Relaxed surfaces of Bi2WO6 (Pca21)

Miller indices refer to the conventional cell with roughly a = 5.4 Å, b = 16.4 Å, c = 5.5 Å. A slab's termination, or an adsorbate's site, needn't be the most stable one. Unless it was free, the lattice is the bulk crystal's, which may come from another functional.

A (110) slab (24 Bi, 72 O and 12 W atoms), relaxed in r2SCAN+rVV10:
108
Lattice="5.4281 0 0 0 17.2742 0 0 0 29.8454" pbc="T T F"
O 4.783 13.189 7.226
O 1.517 5.392 7.498
Bi 2.599 2.99 7.739
O 1.632 14.717 7.713
Bi 2.91 11.893 7.786
O 4.879 7.208 7.989
O 4.614 4.085 8.135
O 1.205 1.405 8.396
O 4.114 10.318 8.441
O 3.838 1.401 8.475
W 0.084 5.647 8.481
W 0.151 14.204 8.474
O 1.532 10.418 8.698
O 4.818 15.703 9.091
Bi 2.779 8.672 9.157
Bi 2.56 17.045 9.254
O 3.479 13.163 9.516
O 2.216 3.5 9.79
O 0.784 13.179 9.844
Bi 5.312 2.041 9.945
O 3.715 5.833 9.94
O 0.898 5.745 10.133
Bi 0.097 10.747 10.295
O 1.118 0.431 10.907
O 3.93 9.034 10.947
O 3.86 0.407 10.985
W 2.641 4.916 10.991
O 1.274 8.948 10.987
W 2.561 13.338 11.121
O 2.11 15.115 11.072
O 2.193 11.526 11.18
Bi 5.352 16.108 11.804
O 3.864 4.025 11.987
Bi 0.057 7.327 12.023
O 2.248 6.293 12.152
O 1.179 3.867 12.298
O 3.932 13.412 12.268
Bi 2.741 9.779 12.663
O 1.178 13.283 12.719
Bi 2.692 1.138 12.785
O 4.947 10.995 12.844
O 4.869 1.991 13.305
W 5.313 3.812 13.53
O 1.139 16.795 13.515
O 3.974 8.175 13.615
O 3.865 16.766 13.606
O 1.259 8.178 13.676
W 5.294 12.568 13.748
O 4.995 5.624 13.761
Bi 2.728 6.59 14.476
O 4.873 14.191 14.625
Bi 2.697 15.164 14.695
O 3.553 3.705 14.777
O 3.539 11.989 14.786
O 0.825 3.579 15.059
O 0.839 11.863 15.068
Bi 5.411 0.404 15.151
O 2.159 1.377 15.22
Bi 0.014 8.978 15.37
W 2.58 3 16.097
O 2.281 9.944 16.084
O 1.26 7.393 16.23
O 3.973 7.39 16.169
O 1.151 16.076 16.239
W 2.599 11.756 16.315
O 3.853 16.047 16.33
O 2.155 13.577 16.541
O 2.233 4.573 17.002
O 3.892 2.285 17.127
Bi 5.406 14.429 17.06
Bi 0.027 5.789 17.182
O 3.894 11.701 17.547
O 1.218 2.156 17.577
O 4.962 9.275 17.693
Bi 2.771 8.241 17.822
O 1.15 11.543 17.859
Bi 2.638 16.734 18.041
W 5.275 2.23 18.725
O 4.907 4.042 18.665
O 4.824 0.453 18.773
O 1.216 6.534 18.898
O 3.988 6.62 18.859
W 5.355 10.652 18.855
O 3.832 15.137 18.938
O 1.146 15.161 18.861
Bi 2.811 4.821 19.55
O 3.612 9.823 19.713
O 1.001 9.735 19.905
Bi 2.598 13.527 19.9
O 3.499 2.389 20.002
O 4.93 12.068 20.056
O 0.765 2.405 20.329
Bi 5.274 15.798 20.591
Bi 0.065 6.896 20.688
O 2.104 17.139 20.754
O 4.246 5.15 21.147
W 2.865 1.364 21.371
O 1.4 5.25 21.405
W 2.798 9.921 21.365
O 1.124 14.167 21.371
O 3.919 14.163 21.449
O 1.9 11.483 21.711
O 2.165 8.36 21.856
O 4.346 0.851 22.133
Bi 0.195 3.675 22.06
Bi 5.313 12.577 22.106
O 4.231 10.176 22.347
O 2.069 2.379 22.619

A (120) slab (24 Bi, 72 O and 12 W atoms), relaxed in r2SCAN+rVV10 with the first 62 atoms held:
108
Lattice="5.4281 0 0 0 19.6679 0 0 0 30.8876" pbc="T T F"
O 2.204 3.58 11.931
O 4.999 13.453 11.897
O 1.183 0.786 12.016
O 3.528 6.001 12.009
O 3.951 10.619 12.009
O 4.011 15.872 11.965
O 3.897 0.733 12.095
O 1.237 10.561 12.097
O 0.814 5.76 12.372
Bi 2.745 8.834 12.385
O 1.297 15.568 12.424
Bi 5.416 18.661 12.398
W 2.631 4.933 13.15
W 5.345 14.735 13.211
O 4.011 4.1 13.937
Bi 2.702 1.007 13.963
Bi 0.031 10.834 13.976
O 3.528 13.908 13.989
O 3.951 9.107 14.264
O 1.183 18.935 14.266
O 3.897 18.882 14.345
O 1.297 3.796 14.396
O 1.237 9.049 14.351
O 0.814 13.667 14.352
O 4.918 16.087 14.43
O 2.285 6.215 14.464
O 4.918 1.746 14.701
Bi 0.031 7.212 14.834
O 2.285 11.564 14.75
Bi 2.702 17.055 14.822
W 2.631 13.274 15.417
W 5.345 3.397 15.47
O 4.999 5.107 16.137
Bi 2.745 9.459 16.054
Bi 5.416 19.283 16.065
O 2.204 14.924 16.187
O 4.999 10.456 16.424
O 2.204 0.583 16.458
O 3.528 3.003 16.536
O 3.951 7.622 16.536
O 4.011 12.875 16.492
O 1.183 17.456 16.543
O 1.237 7.564 16.624
O 3.897 17.404 16.622
O 0.814 2.763 16.899
Bi 2.745 5.836 16.911
Bi 5.416 15.664 16.924
O 1.297 12.571 16.95
W 2.631 1.936 17.677
W 5.345 11.738 17.737
O 4.011 1.102 18.464
Bi 0.031 7.837 18.503
O 3.528 10.91 18.515
Bi 2.702 17.677 18.49
O 3.951 6.109 18.79
O 1.183 15.937 18.793
O 1.297 0.799 18.923
O 1.237 6.051 18.878
O 0.814 10.67 18.879
O 3.897 15.885 18.872
O 2.285 3.217 18.991
O 4.918 13.09 18.956
O 4.886 17.561 7.231
O 1.676 18.723 8.352
W 0.185 17.873 8.75
O 3.685 16.705 9.455
O 1.15 2.305 9.746
Bi 2.501 3.901 9.737
Bi 0.091 13.867 9.738
O 0.882 16.41 9.7
O 3.847 2.348 9.818
O 4.03 12.103 9.825
O 4.868 5.183 9.859
O 1.244 12.091 9.866
O 4.833 19.113 9.879
O 1.441 7.097 10.074
Bi 2.648 0.405 10.157
Bi 5.334 10.424 10.274
O 2.259 14.438 10.312
W 2.658 16.27 10.785
W 0.032 6.495 10.91
O 4.659 8.136 11.214
Bi 5.311 2.479 11.479
Bi 2.711 12.502 11.485
O 2.196 17.93 11.475
Bi 5.425 4.168 19.403
Bi 2.597 14.192 19.408
O 4.91 18.408 19.412
O 1.945 8.534 19.674
W 2.746 10.175 19.977
W 5.372 0.4 20.103
O 4.973 2.232 20.576
Bi 2.62 6.246 20.614
Bi 5.362 16.266 20.731
O 4.155 9.574 20.814
O 3.958 4.579 21.022
O 2.154 11.487 21.029
O 2.119 17.225 21.009
Bi 2.805 2.804 21.149
O 1.315 4.568 21.063
O 1.133 14.322 21.07
O 3.864 14.365 21.141
O 3.596 0.261 21.187
Bi 5.215 12.77 21.15
O 0.971 19.634 21.433
W 2.899 18.465 22.138
O 4.39 17.616 22.535
O 2.172 18.778 23.656

A (010) slab (8 Bi, 24 O and 4 W atoms), relaxed in r2SCAN+rVV10:
36
Lattice="5.4291 0 0 0 5.4281 0 0 0 31.1553" pbc="T T F"
O 1.853 1.1 7.388
O 0.861 3.814 7.388
Bi 0.346 0.138 8.362
Bi 2.369 2.852 8.362
O 0.735 2.287 9.759
O 1.979 5.001 9.759
O 4.158 0.922 10.977
O 3.986 3.636 10.977
W 5.415 2.64 11.443
W 2.728 5.354 11.443
O 1.569 1.2 11.924
O 1.145 3.914 11.924
O 4.949 2.185 13.183
O 3.195 4.899 13.183
Bi 2.816 2.712 14.297
Bi 5.327 5.426 14.297
O 1.291 1.218 15.598
O 4.006 1.218 15.558
O 1.423 3.932 15.598
O 4.138 3.932 15.558
Bi 0.102 2.712 16.859
Bi 2.613 5.426 16.859
O 2.234 2.185 17.973
O 0.48 4.899 17.973
O 4.284 1.2 19.231
O 3.86 3.914 19.231
W 2.701 2.64 19.712
W 0.014 5.354 19.712
O 1.444 0.922 20.179
O 1.271 3.636 20.179
O 3.45 2.287 21.397
O 4.694 5.001 21.397
Bi 3.06 0.138 22.794
Bi 5.083 2.852 22.794
O 4.568 1.1 23.768
O 3.576 3.814 23.768

A (110) slab (32 Bi, 96 O and 16 W atoms), relaxed in r2SCAN+rVV10 with the first 46 atoms held:
144
Lattice="5.4281 0 0 0 17.2742 0 0 0 34.9994" pbc="T T F"
Bi 2.745 6.61 14.417
O 4.918 14.146 14.489
O 3.528 11.927 14.635
Bi 2.702 15.183 14.615
O 3.528 3.778 14.797
O 0.814 11.79 15.049
Bi 5.416 0.385 15.23
O 0.814 3.641 15.21
O 2.204 1.422 15.356
Bi 0.031 8.958 15.429
O 2.285 9.865 15.984
W 2.631 3.046 16.178
O 3.951 7.366 16.159
W 2.631 11.69 16.18
O 1.183 16.021 16.17
O 1.237 7.333 16.259
O 3.897 15.991 16.26
O 2.204 13.484 16.49
Bi 5.416 14.391 17.008
O 2.285 4.628 17.11
O 4.011 2.448 17.156
Bi 0.031 5.687 17.205
O 4.011 11.586 17.321
O 1.297 2.275 17.678
Bi 2.745 8.175 17.794
O 1.297 11.413 17.844
O 4.999 9.234 17.889
Bi 2.702 16.745 17.991
O 4.918 0.378 18.51
O 3.951 6.529 18.741
O 1.183 15.145 18.739
W 5.345 2.172 18.819
O 1.237 6.495 18.841
W 5.345 10.815 18.821
O 3.897 15.115 18.83
O 4.999 3.997 19.015
Bi 2.745 4.904 19.571
O 4.918 12.44 19.644
O 3.528 10.221 19.789
Bi 2.702 13.477 19.769
O 3.528 2.071 19.951
O 0.814 10.084 20.203
O 0.814 1.935 20.364
Bi 5.416 15.953 20.384
O 2.204 16.99 20.51
Bi 0.031 7.252 20.583
O 4.825 13.228 7.2
O 1.555 5.388 7.57
Bi 2.948 11.894 7.735
O 1.64 14.784 7.723
Bi 2.621 2.988 7.784
O 4.64 4.08 8.139
O 4.935 7.224 8.065
O 1.227 1.399 8.436
O 4.149 10.322 8.392
O 3.868 1.4 8.513
W 0.104 5.635 8.529
W 0.167 14.234 8.473
O 1.57 10.418 8.636
Bi 2.817 8.67 9.117
O 4.837 15.719 9.141
Bi 2.591 17.053 9.3
O 3.504 13.2 9.444
O 0.821 13.192 9.82
O 2.263 3.458 9.859
O 3.709 5.807 9.934
Bi 5.34 2.055 9.981
O 0.881 5.659 10.194
Bi 0.134 10.737 10.243
O 1.302 8.944 10.947
O 3.963 9.032 10.906
O 3.888 0.442 11.043
O 1.151 0.455 10.958
W 2.671 4.905 11.032
O 2.265 11.51 11.085
W 2.618 13.323 11.068
O 2.146 15.1 11.123
Bi 5.389 16.135 11.84
O 3.915 4.062 12.031
Bi 0.072 7.364 12.023
O 2.281 6.337 12.133
O 4.033 13.362 12.157
O 1.238 3.888 12.431
Bi 2.773 9.798 12.628
O 1.287 13.186 12.705
Bi 2.731 1.193 12.834
O 4.995 10.947 12.758
O 4.891 2.034 13.397
W 5.347 3.847 13.643
O 3.992 8.206 13.596
O 1.175 16.84 13.556
O 3.896 16.806 13.639
O 1.254 8.216 13.688
W 5.344 12.52 13.675
O 5.021 5.663 13.804
O 2.307 8.199 21.195
W 2.63 1.342 21.324
O 3.968 5.646 21.312
O 1.278 5.656 21.403
W 2.633 10.015 21.357
O 1.182 14.33 21.36
O 3.889 14.296 21.443
O 2.177 11.828 21.602
O 2.281 2.914 22.241
Bi 0.017 12.669 22.166
O 4.001 0.676 22.294
Bi 0.059 4.064 22.371
O 3.952 9.973 22.568
O 1.319 0.5 22.842
O 4.996 7.525 22.866
Bi 2.786 6.498 22.976
O 1.201 9.8 22.969
Bi 2.675 15 23.159
W 5.332 0.539 23.932
O 4.979 2.352 23.914
O 4.86 16.036 23.876
W 5.385 8.956 23.968
O 1.174 13.42 23.957
O 3.865 13.406 24.042
O 1.249 4.829 24.094
O 4.016 4.918 24.053
Bi 2.848 3.124 24.757
O 3.595 8.202 24.805
Bi 2.626 11.807 25.018
O 0.995 8.054 25.065
O 4.977 10.403 25.141
O 3.535 0.669 25.179
O 0.79 0.662 25.555
Bi 5.305 14.083 25.699
Bi 0.103 5.192 25.882
O 2.123 15.417 25.858
O 4.284 3.444 26.364
W 2.818 8.226 26.47
O 1.154 12.462 26.487
W 2.881 16.902 26.526
O 1.435 3.54 26.608
O 3.941 12.462 26.563
O 2.221 6.638 26.935
O 1.925 9.781 26.86
Bi 5.335 10.873 27.215
Bi 0.233 1.968 27.264
O 4.354 16.352 27.276
O 4.269 8.473 27.429
O 2.111 0.634 27.799
